Relaxed structures from a DFT study of Ta at the coincidence interface of Ru(0001) with Ti(0001)

They can include metastable forms and reference structures, such as a clean host or a free molecule. Learned potentials proposed many of the starting structures, and made any amorphous part.

A periodic cell (Ru95TaTi52), relaxed in r2SCAN with the first 29 atoms held:
148
Lattice="10.8168 0 0 -5.4084 9.3676 0 -5.4084 3.1225 21.8611" pbc="T T T"
Ti -4.581 6.018 18.827
Ti 5.49 3.174 18.908
Ti -2.504 3.744 18.884
Ti 0.239 4.628 18.886
Ti 3.228 5.356 18.884
Ti -1.746 6.794 18.908
Ti 1.175 7.486 18.897
Ti -6.671 8.085 18.908
Ti -3.651 8.953 18.884
Ti -0.779 9.666 18.897
Ti -8.731 10.269 18.897
Ti -5.787 10.888 18.886
Ti -2.787 11.906 18.886
Ru 3.575 4.398 21.034
Ru -4.574 4.484 21.018
Ru -1.848 4.523 21.034
Ru -5.912 6.779 21.018
Ru -3.257 6.791 21.018
Ru -0.455 6.775 21.002
Ru 2.245 6.794 21.012
Ru -4.653 9.132 21.034
Ru -1.913 9.085 21.012
Ru 0.827 9.14 21.046
Ru -7.3 9.213 21.002
Ru -0.58 11.433 21.002
Ru -8.667 11.541 21.012
Ru 0.93 4.431 21.095
Ru -3.303 11.407 21.095
Ru -5.962 11.584 21.095
Ru -0.526 2.111 1.316
Ru 2.18 2.115 1.317
Ru 4.905 2.117 1.338
Ru 7.609 2.123 1.347
Ru 3.545 4.439 1.311
Ru -1.87 4.479 1.308
Ru 0.825 4.458 1.318
Ru 6.251 4.454 1.312
Ru -3.239 6.816 1.306
Ru -0.538 6.816 1.338
Ru 2.175 6.773 1.345
Ru 4.872 6.783 1.309
Ru -4.605 9.138 1.308
Ru 3.521 9.121 1.339
Ru -1.897 9.155 1.346
Ru 0.826 9.14 1.361
Ru 0.824 1.334 3.428
Ru 3.524 1.341 3.432
Ru 8.946 1.332 3.432
Ru -0.525 3.675 3.426
Ru 2.176 3.675 3.427
Ru 4.885 3.679 3.43
Ru 7.594 3.683 3.43
Ru -1.884 6.018 3.422
Ru 0.819 6.012 3.437
Ru 3.53 6.005 3.431
Ru 6.233 6.016 3.433
Ru -3.241 8.364 3.428
Ru 4.882 8.355 3.421
Ru 6.241 1.342 3.451
Ru 2.179 8.348 3.454
Ru -0.536 8.36 3.453
Ru -0.527 2.114 5.579
Ru 2.173 2.115 5.582
Ru 4.876 2.101 5.577
Ru 7.574 2.104 5.586
Ru 6.229 4.449 5.577
Ru -1.872 4.455 5.568
Ru 0.825 4.456 5.587
Ru 3.518 4.465 5.577
Ru -3.217 6.793 5.555
Ru -0.518 6.792 5.592
Ru 2.178 6.801 5.599
Ru 4.868 6.803 5.558
Ru -4.579 9.147 5.574
Ru -1.874 9.139 5.59
Ru 0.826 9.142 5.59
Ru 3.525 9.152 5.584
Ru 0.823 1.331 7.696
Ru 3.514 1.312 7.694
Ru 6.217 1.342 7.725
Ru -1.899 1.35 7.698
Ru -3.233 3.665 7.672
Ru -0.538 3.674 7.69
Ru 2.171 3.675 7.694
Ru 4.845 3.659 7.688
Ru -4.589 6.034 7.666
Ru -1.866 5.993 7.678
Ru 0.846 6.02 7.711
Ru 3.547 6.034 7.697
Ru -3.224 8.339 7.661
Ru -0.521 8.344 7.71
Ru -5.935 8.38 7.657
Ru 2.185 8.371 7.712
Ta 6.084 4.435 9.776
Ru -3.18 6.728 9.774
Ru 4.927 6.913 9.827
Ru -4.505 9.134 9.832
Ru 0.819 9.145 9.833
Ru -0.516 2.128 9.852
Ru 2.148 2.131 9.858
Ru 4.782 2.068 9.878
Ru 7.529 2.112 9.914
Ru -1.883 4.391 9.869
Ru 0.794 4.426 9.853
Ru 3.42 4.522 9.893
Ru -0.504 6.731 9.869
Ru 2.237 6.855 9.892
Ru -1.876 9.051 9.869
Ru 3.567 9.2 9.854
Ti -1.959 2.172 12
Ti 3.854 3.547 12.024
Ti -1.209 5.168 12.023
Ti 1.605 5.75 11.991
Ti 4.504 6.335 12.036
Ti -3.39 7.364 12.01
Ti -0.411 8.027 11.979
Ti 2.462 8.635 11.976
Ti -5.488 9.342 11.99
Ti -2.473 10.176 11.979
Ti 0.521 10.841 11.982
Ti 0.885 2.909 12.053
Ti -3.925 4.335 12.248
Ti 2.527 2.434 14.335
Ti 5.412 3.138 14.327
Ti -2.4 3.819 14.349
Ti 0.418 4.588 14.335
Ti 3.292 5.282 14.32
Ti -4.563 6.065 14.32
Ti -1.671 6.751 14.278
Ti 1.253 7.464 14.281
Ti -6.647 8.172 14.287
Ti -3.713 8.949 14.302
Ti -0.812 9.641 14.274
Ti 2.108 10.36 14.279
Ti -5.785 11.034 14.324
Ti 0.832 2.899 16.63
Ti 3.792 3.637 16.595
Ti -4.122 4.323 16.592
Ti -1.271 5.11 16.595
Ti 1.662 5.772 16.608
Ti -6.267 6.483 16.572
Ti -3.315 7.26 16.575
Ti -0.424 7.946 16.608
Ti 2.504 8.657 16.605
Ti -5.407 9.327 16.58
Ti -2.491 10.124 16.605
Ti 0.434 10.828 16.612
Ti -7.459 11.523 16.614

A slab (Ru95TaTi52, net moment 14.3 μB), relaxed in r2SCAN with the first 29 atoms held:
148
Lattice="10.8168 0 0 -5.4084 9.3676 0 0 0 32.56" pbc="T T F"
Ti 4.628 0.299 13.322
Ti 7.493 0.902 13.322
Ti -0.381 1.521 13.312
Ti 2.62 2.539 13.312
Ti 5.489 3.175 13.334
Ti 8.312 3.745 13.309
Ti 0.238 4.629 13.312
Ti 3.227 5.357 13.309
Ti 6.235 6.019 13.253
Ti -1.747 6.795 13.334
Ti 1.174 7.487 13.322
Ti 4.145 8.086 13.334
Ti -3.652 8.955 13.309
Ru 4.827 2.066 15.428
Ru 7.557 2.175 15.438
Ru 6.242 4.485 15.444
Ru -3.258 6.792 15.444
Ru -0.456 6.776 15.428
Ru 2.244 6.795 15.438
Ru 4.903 6.78 15.444
Ru -1.915 9.086 15.438
Ru 3.516 9.214 15.428
Ru 2.104 2.04 15.521
Ru -0.555 2.217 15.521
Ru 0.929 4.432 15.521
Ru 3.573 4.399 15.46
Ru -1.849 4.524 15.46
Ru -4.655 9.133 15.46
Ru 0.826 9.141 15.472
Ti -0.006 0.02 6.5
Ti 2.911 0.75 6.517
Ti 5.825 1.453 6.517
Ti 8.739 2.166 6.516
Ti 0.825 2.897 6.512
Ti 3.732 3.617 6.5
Ti 6.653 4.338 6.5
Ti -1.251 5.056 6.499
Ti 1.643 5.778 6.517
Ti 4.568 6.498 6.499
Ti -3.336 7.225 6.5
Ti -0.425 7.95 6.516
Ti 2.484 8.657 6.516
Ti 4.567 0.257 8.683
Ti 7.486 0.978 8.683
Ti -0.407 1.693 8.684
Ti 2.485 2.433 8.684
Ti 5.394 3.143 8.662
Ti 8.313 3.855 8.663
Ti 0.399 4.567 8.683
Ti 3.321 5.303 8.663
Ti 6.235 6.021 8.66
Ti -1.67 6.732 8.662
Ti 1.241 7.459 8.682
Ti 4.161 8.185 8.662
Ti -3.747 8.903 8.663
Ti 2.896 0.756 11.046
Ti 8.752 2.174 11.046
Ti 3.789 3.635 11.025
Ti 6.679 4.323 11.013
Ti -1.296 5.095 11.024
Ti 1.643 5.762 11.046
Ti 4.543 6.483 11.014
Ti -3.335 7.253 11.013
Ti 5.391 9.328 11.025
Ti 5.828 1.468 11.056
Ti 0.825 2.897 11.071
Ti -0.439 7.943 11.055
Ti 2.496 8.647 11.056
Ru 2.175 0.527 17.63
Ru 4.87 0.538 17.597
Ru 7.578 0.572 17.594
Ru 10.275 0.573 17.622
Ru 0.826 2.897 17.649
Ru 3.522 2.878 17.635
Ru 6.211 2.895 17.599
Ru 8.916 2.915 17.632
Ru -0.504 5.242 17.624
Ru 2.203 5.249 17.631
Ru 4.883 5.237 17.609
Ru 7.587 5.241 17.608
Ru -1.865 7.561 17.598
Ru 0.843 7.58 17.598
Ru 3.539 7.604 17.596
Ru 6.232 7.582 17.609
Ru -0.539 2.121 19.725
Ru 2.18 2.104 19.728
Ru 4.884 2.108 19.709
Ru 7.577 2.122 19.712
Ru -1.878 4.469 19.723
Ru 0.835 4.466 19.73
Ru 3.54 4.453 19.72
Ru 6.235 4.458 19.718
Ru -3.23 6.801 19.719
Ru -0.52 6.804 19.713
Ru 2.186 6.807 19.711
Ru 4.883 6.801 19.713
Ru -4.591 9.134 19.716
Ru -1.877 9.129 19.717
Ru 0.826 9.14 19.709
Ru 3.522 9.145 19.71
Ru 2.183 0.549 21.861
Ru 4.874 0.549 21.852
Ru 7.585 0.556 21.857
Ru 10.288 0.555 21.864
Ru 0.825 2.904 21.855
Ru 3.529 2.896 21.881
Ru 6.23 2.907 21.86
Ru 8.936 2.902 21.87
Ru -0.524 5.238 21.879
Ru 2.174 5.236 21.86
Ru 4.888 5.237 21.862
Ru 7.583 5.238 21.878
Ru -1.879 7.58 21.879
Ru 0.825 7.58 21.863
Ru 3.531 7.584 21.864
Ru 6.236 7.58 21.871
Ru -0.529 2.116 24.001
Ru 2.179 2.116 24.016
Ru 4.882 2.115 24.011
Ru 7.585 2.117 23.997
Ru -1.879 4.459 24.02
Ru 0.832 4.455 24.032
Ru 3.529 4.455 24.017
Ru 6.23 4.455 24.032
Ru -3.231 6.799 24.021
Ru -0.525 6.802 24.015
Ru 2.177 6.8 23.998
Ru 4.882 6.8 24.002
Ru -4.585 9.141 24.002
Ru -1.879 9.147 24.029
Ru 0.825 9.141 23.998
Ru 3.527 9.142 24.003
Ru 7.571 0.561 26.041
Ru 10.304 0.563 26.043
Ru 3.528 7.563 26.043
Ru 2.153 0.502 26.072
Ru 4.907 0.499 26.071
Ru 0.767 2.902 26.071
Ta 3.531 2.897 26.138
Ru 6.296 2.903 26.073
Ru 8.94 2.901 26.062
Ru -0.505 5.229 26.071
Ru 7.567 5.228 26.072
Ru 2.143 5.287 26.073
Ru 4.919 5.286 26.073
Ru -1.877 7.607 26.072
Ru 0.824 7.582 26.061
Ru 6.236 7.58 26.062

A slab (Ru95TaTi52, net moment 14.4 μB), relaxed in r2SCAN with the first 29 atoms held:
148
Lattice="10.8168 0 0 -5.4084 9.3676 0 0 0 32.56" pbc="T T F"
Ti 4.628 0.299 13.322
Ti 7.493 0.902 13.322
Ti -0.381 1.521 13.312
Ti 2.62 2.539 13.312
Ti 5.489 3.175 13.334
Ti 8.312 3.745 13.309
Ti 0.238 4.629 13.312
Ti 3.227 5.357 13.309
Ti 6.235 6.019 13.253
Ti -1.747 6.795 13.334
Ti 1.174 7.487 13.322
Ti 4.145 8.086 13.334
Ti -3.652 8.955 13.309
Ru 4.827 2.066 15.428
Ru 7.557 2.175 15.438
Ru 6.242 4.485 15.444
Ru -3.258 6.792 15.444
Ru -0.456 6.776 15.428
Ru 2.244 6.795 15.438
Ru 4.903 6.78 15.444
Ru -1.915 9.086 15.438
Ru 3.516 9.214 15.428
Ru 2.104 2.04 15.521
Ru -0.555 2.217 15.521
Ru 0.929 4.432 15.521
Ru 3.573 4.399 15.46
Ru -1.849 4.524 15.46
Ru -4.655 9.133 15.46
Ru 0.826 9.141 15.472
Ti -0.003 0.019 6.499
Ti 2.914 0.749 6.516
Ti 5.827 1.452 6.516
Ti 8.743 2.164 6.516
Ti 0.828 2.896 6.512
Ti 3.735 3.616 6.499
Ti 6.655 4.337 6.5
Ti -1.249 5.054 6.499
Ti 1.646 5.777 6.516
Ti 4.571 6.497 6.499
Ti -3.334 7.223 6.5
Ti -0.422 7.948 6.516
Ti 2.486 8.656 6.516
Ti 4.569 0.255 8.683
Ti 7.488 0.976 8.682
Ti -0.405 1.692 8.683
Ti 2.487 2.432 8.683
Ti 5.396 3.141 8.662
Ti 8.315 3.854 8.662
Ti 0.401 4.566 8.683
Ti 3.322 5.302 8.662
Ti 6.236 6.019 8.66
Ti -1.669 6.73 8.662
Ti 1.243 7.458 8.682
Ti 4.164 8.184 8.662
Ti -3.744 8.902 8.663
Ti 2.899 0.756 11.046
Ti 8.754 2.173 11.046
Ti 3.791 3.636 11.024
Ti 6.679 4.322 11.014
Ti -1.296 5.094 11.024
Ti 1.645 5.76 11.046
Ti 4.543 6.483 11.014
Ti -3.334 7.252 11.013
Ti 5.393 9.328 11.025
Ti 5.829 1.467 11.055
Ti 0.827 2.896 11.072
Ti -0.438 7.941 11.056
Ti 2.497 8.646 11.056
Ru 2.172 0.526 17.626
Ru 4.871 0.537 17.593
Ru 7.577 0.572 17.597
Ru 10.275 0.573 17.625
Ru 3.522 2.879 17.628
Ru 6.209 2.894 17.603
Ru 8.915 2.914 17.632
Ru -0.506 5.243 17.621
Ru 2.206 5.249 17.633
Ru 4.88 5.235 17.611
Ru 7.588 5.241 17.605
Ru -1.866 7.561 17.6
Ru 0.842 7.582 17.593
Ru 3.538 7.603 17.603
Ru 6.232 7.583 17.605
Ru 0.824 2.896 17.653
Ru -0.54 2.119 19.731
Ru 2.173 2.102 19.718
Ru 4.888 2.105 19.702
Ru 7.575 2.12 19.718
Ru -1.879 4.47 19.72
Ru 0.83 4.461 19.718
Ru 3.538 4.453 19.739
Ru 6.238 4.453 19.707
Ru -3.228 6.801 19.713
Ru -0.522 6.806 19.708
Ru 2.188 6.814 19.706
Ru 4.878 6.806 19.706
Ru -4.591 9.136 19.72
Ru -1.878 9.127 19.712
Ru 0.825 9.141 19.712
Ru 3.522 9.146 19.713
Ru 3.527 2.874 21.846
Ru 2.161 5.25 21.847
Ru 4.9 5.252 21.847
Ru 2.175 0.554 21.87
Ru 4.879 0.554 21.862
Ru 7.581 0.556 21.867
Ru 10.289 0.555 21.874
Ru 0.832 2.902 21.863
Ru 6.221 2.904 21.869
Ru 8.935 2.901 21.874
Ru -0.525 5.238 21.87
Ru 7.582 5.238 21.87
Ru -1.88 7.577 21.879
Ru 0.828 7.581 21.862
Ru 3.531 7.574 21.869
Ru 6.232 7.579 21.87
Ru -0.525 2.118 24.01
Ru 2.155 2.095 24.026
Ru 4.902 2.094 24.023
Ru 7.58 2.118 24.007
Ru 0.798 4.45 24.027
Ru 6.26 4.45 24.028
Ru -1.88 4.464 24.023
Ru -3.235 6.798 24.021
Ru -0.525 6.8 24.015
Ru 2.17 6.828 24.024
Ru 4.887 6.827 24.028
Ru -4.58 9.138 24.022
Ru -1.879 9.143 24.017
Ru 0.82 9.139 24.02
Ru 3.527 9.136 24.006
Ta 3.528 4.455 24.063
Ru 4.893 0.549 26.065
Ru 2.168 0.55 26.067
Ru 7.588 0.555 26.056
Ru 10.286 0.557 26.057
Ru 0.814 2.89 26.063
Ru 3.53 2.861 26.103
Ru 6.243 2.89 26.065
Ru 8.939 2.893 26.057
Ru -0.534 5.233 26.067
Ru 7.595 5.234 26.067
Ru 2.147 5.256 26.103
Ru 4.913 5.255 26.103
Ru -1.879 7.583 26.064
Ru 0.826 7.593 26.065
Ru 3.526 7.591 26.065
Ru 6.233 7.59 26.067

A slab (Ru96TaTi52, net moment 12 μB), relaxed in r2SCAN with the first 29 atoms held:
149
Lattice="10.8168 0 0 -5.4084 9.3676 0 0 0 32.56" pbc="T T F"
Ti 4.628 0.299 13.322
Ti 7.493 0.902 13.322
Ti -0.381 1.521 13.312
Ti 2.62 2.539 13.312
Ti 5.489 3.175 13.334
Ti 8.312 3.745 13.309
Ti 0.238 4.629 13.312
Ti 3.227 5.357 13.309
Ti 6.235 6.019 13.253
Ti -1.747 6.795 13.334
Ti 1.174 7.487 13.322
Ti 4.145 8.086 13.334
Ti -3.652 8.955 13.309
Ru 4.827 2.066 15.428
Ru 7.557 2.175 15.438
Ru 6.242 4.485 15.444
Ru -3.258 6.792 15.444
Ru -0.456 6.776 15.428
Ru 2.244 6.795 15.438
Ru 4.903 6.78 15.444
Ru -1.915 9.086 15.438
Ru 3.516 9.214 15.428
Ru 2.104 2.04 15.521
Ru -0.555 2.217 15.521
Ru 0.929 4.432 15.521
Ru 3.573 4.399 15.46
Ru -1.849 4.524 15.46
Ru -4.655 9.133 15.46
Ru 0.826 9.141 15.472
Ta 7.506 2.022 4.782
Ti 10.795 0.029 6.414
Ti 3.836 3.627 6.437
Ti 6.72 4.225 6.407
Ti -1.291 4.943 6.426
Ti -0.394 7.959 6.432
Ti 2.447 8.881 6.449
Ti 2.865 0.749 6.51
Ti 0.879 2.907 6.477
Ti 1.599 5.781 6.529
Ti 4.519 6.528 6.504
Ti -3.287 7.194 6.492
Ti 5.862 1.484 6.67
Ti 8.745 2.164 6.891
Ti 2.578 2.466 8.65
Ti 3.295 5.278 8.65
Ti 6.222 6.005 8.613
Ti -1.581 6.714 8.608
Ti 1.271 7.494 8.64
Ti 4.129 8.263 8.621
Ti -3.776 8.857 8.634
Ti 4.511 0.188 8.688
Ti -0.203 1.645 8.743
Ti 5.422 3.21 8.711
Ti 0.337 4.514 8.666
Ti 8.286 4.002 8.775
Ti 7.443 0.884 8.916
Ti 2.868 0.75 11.036
Ti 8.808 2.203 10.995
Ti 3.786 3.647 11.03
Ti 6.661 4.339 11.028
Ti -1.276 5.131 11.037
Ti 1.628 5.767 11.04
Ti 4.555 6.492 10.993
Ti -3.318 7.232 10.992
Ti -0.423 7.962 11.043
Ti 5.374 9.303 11.022
Ti 5.76 1.483 11.057
Ti 0.859 2.907 11.072
Ti 2.507 8.578 11.072
Ru 2.172 0.527 17.63
Ru 4.87 0.539 17.597
Ru 7.577 0.571 17.596
Ru 10.276 0.572 17.625
Ru 0.825 2.896 17.649
Ru 3.521 2.876 17.625
Ru 6.21 2.894 17.599
Ru 8.915 2.915 17.632
Ru -0.505 5.242 17.625
Ru 2.204 5.249 17.63
Ru 4.882 5.237 17.608
Ru 7.587 5.24 17.608
Ru -1.865 7.561 17.598
Ru 0.844 7.579 17.596
Ru 3.539 7.603 17.598
Ru 6.232 7.581 17.608
Ru -0.539 2.119 19.729
Ru 2.18 2.103 19.728
Ru 4.882 2.107 19.71
Ru 7.574 2.12 19.715
Ru -1.879 4.468 19.721
Ru 0.835 4.465 19.728
Ru 3.539 4.452 19.72
Ru 6.234 4.457 19.716
Ru -3.231 6.8 19.716
Ru -0.52 6.804 19.71
Ru 2.187 6.806 19.714
Ru 4.881 6.799 19.715
Ru -4.593 9.135 19.72
Ru -1.878 9.129 19.714
Ru 0.825 9.141 19.712
Ru 3.521 9.145 19.71
Ru 2.175 0.552 21.87
Ru 4.879 0.552 21.863
Ru 7.582 0.557 21.863
Ru 10.288 0.556 21.87
Ru 0.824 2.897 21.865
Ru 3.527 2.896 21.87
Ru 6.229 2.899 21.87
Ru 8.934 2.899 21.871
Ru -0.527 5.239 21.87
Ru 2.179 5.24 21.87
Ru 4.88 5.24 21.87
Ru 7.583 5.239 21.871
Ru -1.881 7.578 21.87
Ru 0.826 7.581 21.863
Ru 3.531 7.583 21.87
Ru 6.233 7.58 21.871
Ru -0.53 2.116 24.012
Ru 2.176 2.115 24.012
Ru 4.88 2.114 24.008
Ru 7.583 2.116 24.01
Ru -1.88 4.459 24.013
Ru 0.824 4.458 24.012
Ru 3.528 4.456 24.013
Ru 6.232 4.458 24.014
Ru -3.233 6.8 24.014
Ru -0.528 6.801 24.008
Ru 2.176 6.8 24.01
Ru 4.879 6.799 24.014
Ru -4.587 9.141 24.013
Ru -1.88 9.141 24.01
Ru 0.823 9.142 24.009
Ru 3.526 9.142 24.008
Ru 2.175 0.555 26.056
Ru 4.882 0.555 26.055
Ru 7.583 0.553 26.055
Ru 10.288 0.555 26.056
Ru 0.824 2.897 26.054
Ru 3.528 2.896 26.056
Ru 6.235 2.895 26.057
Ru 8.937 2.898 26.056
Ru -0.527 5.24 26.057
Ru 2.176 5.238 26.056
Ru 4.881 5.238 26.056
Ru 7.585 5.24 26.056
Ru -1.879 7.583 26.057
Ru 0.823 7.583 26.055
Ru 3.526 7.58 26.056
Ru 6.231 7.581 26.056

A slab (Ru96TaTi52, net moment 12.1 μB), relaxed in r2SCAN with the first 29 atoms held:
149
Lattice="10.8168 0 0 -5.4084 9.3676 0 0 0 32.56" pbc="T T F"
Ti 4.628 0.299 13.322
Ti 7.493 0.902 13.322
Ti -0.381 1.521 13.312
Ti 2.62 2.539 13.312
Ti 5.489 3.175 13.334
Ti 8.312 3.745 13.309
Ti 0.238 4.629 13.312
Ti 3.227 5.357 13.309
Ti 6.235 6.019 13.253
Ti -1.747 6.795 13.334
Ti 1.174 7.487 13.322
Ti 4.145 8.086 13.334
Ti -3.652 8.955 13.309
Ru 4.827 2.066 15.428
Ru 7.557 2.175 15.438
Ru 6.242 4.485 15.444
Ru -3.258 6.792 15.444
Ru -0.456 6.776 15.428
Ru 2.244 6.795 15.438
Ru 4.903 6.78 15.444
Ru -1.915 9.086 15.438
Ru 3.516 9.214 15.428
Ru 2.104 2.04 15.521
Ru -0.555 2.217 15.521
Ru 0.929 4.432 15.521
Ru 3.573 4.399 15.46
Ru -1.849 4.524 15.46
Ru -4.655 9.133 15.46
Ru 0.826 9.141 15.472
Ta -0.43 3.948 4.776
Ti -0.061 0.107 6.428
Ti 8.796 2.267 6.422
Ti 3.704 3.628 6.41
Ti 6.765 4.348 6.425
Ti 1.486 5.618 6.439
Ti -0.418 7.926 6.427
Ti 2.933 0.705 6.502
Ti 5.815 1.499 6.505
Ti 4.579 6.441 6.515
Ti -3.387 7.267 6.47
Ti 2.491 8.605 6.517
Ti 0.786 2.896 6.728
Ti -1.251 5.048 6.836
Ti 7.492 0.972 8.638
Ti 5.37 3.224 8.605
Ti 3.266 5.292 8.625
Ti 6.312 5.981 8.642
Ti 1.201 7.388 8.631
Ti 4.201 8.165 8.644
Ti -3.824 8.971 8.631
Ti 4.617 0.241 8.65
Ti -0.503 1.654 8.748
Ti 2.6 2.403 8.702
Ti -1.725 6.919 8.708
Ti 8.216 3.753 8.764
Ti 0.485 4.603 8.915
Ti 2.917 0.729 11.04
Ti 5.831 1.488 11.036
Ti 3.766 3.635 11.012
Ti 6.644 4.324 11.026
Ti -1.356 5.128 10.984
Ti 4.549 6.465 11.003
Ti -3.356 7.276 11.013
Ti -0.413 7.936 11.05
Ti 2.483 8.652 11.038
Ti 5.379 9.317 11.03
Ti 8.743 2.157 11.057
Ti 0.848 2.831 11.066
Ti 1.696 5.801 11.063
Ru 2.172 0.527 17.63
Ru 4.87 0.539 17.596
Ru 7.577 0.572 17.596
Ru 10.275 0.572 17.625
Ru 0.825 2.896 17.649
Ru 3.521 2.877 17.625
Ru 6.21 2.894 17.598
Ru 8.915 2.914 17.631
Ru -0.505 5.242 17.626
Ru 4.882 5.237 17.608
Ru 7.587 5.24 17.609
Ru 2.203 5.25 17.632
Ru -1.865 7.561 17.598
Ru 0.843 7.579 17.596
Ru 3.538 7.603 17.598
Ru 6.231 7.582 17.609
Ru -0.539 2.12 19.729
Ru 2.179 2.103 19.728
Ru 4.882 2.107 19.71
Ru 7.574 2.12 19.715
Ru -1.88 4.468 19.721
Ru 0.835 4.465 19.728
Ru 3.539 4.452 19.72
Ru 6.234 4.457 19.716
Ru -3.231 6.8 19.716
Ru -0.52 6.805 19.71
Ru 2.187 6.807 19.715
Ru 4.88 6.799 19.716
Ru -4.593 9.136 19.72
Ru -1.878 9.129 19.714
Ru 0.825 9.141 19.712
Ru 3.521 9.145 19.711
Ru 2.175 0.552 21.87
Ru 4.878 0.553 21.863
Ru 7.582 0.558 21.863
Ru 10.287 0.556 21.87
Ru 0.823 2.897 21.864
Ru 3.527 2.896 21.87
Ru 6.229 2.899 21.87
Ru 8.934 2.899 21.87
Ru -0.527 5.239 21.87
Ru 2.179 5.24 21.871
Ru 4.88 5.24 21.871
Ru 7.583 5.238 21.871
Ru -1.881 7.578 21.871
Ru 0.826 7.582 21.863
Ru 3.53 7.583 21.87
Ru 6.233 7.58 21.871
Ru -0.53 2.116 24.012
Ru 2.175 2.115 24.013
Ru 4.88 2.114 24.009
Ru 7.582 2.116 24.01
Ru -1.88 4.459 24.013
Ru 0.824 4.458 24.012
Ru 3.528 4.456 24.014
Ru 6.232 4.458 24.014
Ru -3.233 6.8 24.014
Ru -0.528 6.801 24.009
Ru 2.176 6.8 24.01
Ru 4.879 6.799 24.014
Ru -4.587 9.141 24.013
Ru -1.881 9.141 24.01
Ru 0.823 9.142 24.01
Ru 3.526 9.142 24.009
Ru 2.175 0.555 26.056
Ru 4.882 0.555 26.055
Ru 7.583 0.554 26.055
Ru 10.287 0.555 26.056
Ru 0.824 2.897 26.054
Ru 3.528 2.896 26.056
Ru 6.234 2.895 26.057
Ru 8.937 2.898 26.056
Ru -0.527 5.24 26.057
Ru 2.176 5.238 26.056
Ru 4.881 5.238 26.057
Ru 7.585 5.24 26.056
Ru -1.88 7.583 26.057
Ru 0.823 7.583 26.055
Ru 3.526 7.58 26.057
Ru 6.231 7.581 26.056
